Relaxed point defects in InY3O6 (Ia-3)

Each is one defect in a periodic cell, named by the atoms that it adds and removes. Nearby atoms may have rearranged, and its site needn't be the most stable one. Unless it was free, the lattice is the bulk crystal's, which may come from another functional.

O in place of one Y atom (In8O49Y23, charge +2, atomic moments summing to 0.9 μB), loosely relaxed in r2SCAN:
80
Lattice="0 0 -10.5074 0 10.5074 0 10.5074 0 0" pbc="T T T"
Y 7.884 0.352 -10.422
Y 5.251 2.627 -10.195
Y 10.396 7.863 -10.162
O 6.84 3.988 -9.362
O 8.72 9.11 -9.41
O 3.602 1.289 -9.349
O 1.188 3.695 -9.258
O 1.609 6.623 -9.313
O 6.324 6.852 -9.29
O 9.229 1.842 -9.232
O 3.896 8.882 -9.214
O 6.453 1.168 -8.886
O 3.981 4.124 -8.922
O 9.181 6.386 -8.9
O 0.9 9.226 -8.383
In 7.744 7.85 -8.027
Y 4.85 0.011 -7.879
In 2.683 2.715 -7.947
In 7.801 2.679 -7.871
Y 5.603 5.24 -7.891
Y 0.323 5.251 -7.883
In 2.698 7.749 -7.786
O 10.357 9.845 -7.704
O 1.406 1.223 -6.935
O 6.574 9.322 -6.922
O 9.235 4.132 -6.848
O 4.013 6.36 -6.816
O 9.741 9.04 -6.747
O 8.772 1.377 -6.472
O 4.036 1.633 -6.518
O 6.392 3.668 -6.515
O 6.927 6.559 -6.47
O 1.188 6.812 -6.475
O 1.636 3.915 -6.435
O 3.651 9.203 -6.389
Y 10.467 2.601 -5.663
Y 5.288 7.866 -5.578
Y 7.893 4.917 -5.256
Y 7.899 10.211 -5.334
Y 2.671 0.32 -5.176
Y 2.647 5.553 -5.21
Y 5.271 2.634 -4.897
Y 0.117 7.838 -4.829
O 6.933 1.264 -4.131
O 3.647 3.958 -4.071
O 8.921 6.556 -4.111
O 1.163 1.593 -4.027
O 9.355 3.609 -4.002
O 4.1 6.868 -3.975
O 6.475 8.913 -4.021
O 1.68 9.214 -3.988
O 9.281 9.363 -3.776
O 4.015 1.162 -3.63
O 6.544 4.073 -3.622
O 1.295 6.425 -3.585
In 7.89 7.905 -2.658
Y 0.33 0.024 -2.62
Y 5.668 0.02 -2.637
In 2.632 2.639 -2.645
In 7.909 2.62 -2.62
Y 10.144 5.233 -2.638
Y 4.922 5.251 -2.627
In 2.657 7.888 -2.589
O 6.52 6.463 -1.651
O 9.25 1.16 -1.554
O 1.272 4.101 -1.638
O 3.992 9.411 -1.605
O 6.456 1.637 -1.284
O 4.065 3.66 -1.275
O 9.328 6.879 -1.297
O 1.642 1.308 -1.214
O 8.9 3.981 -1.176
O 3.627 6.569 -1.181
O 6.886 9.254 -1.192
O 1.131 8.958 -1.145
Y 0.044 2.666 -0.357
Y 5.24 7.915 -0.379
Y 2.651 10.221 -0.075
Y 2.617 4.956 -0.024
Y 7.846 5.58 -0.043
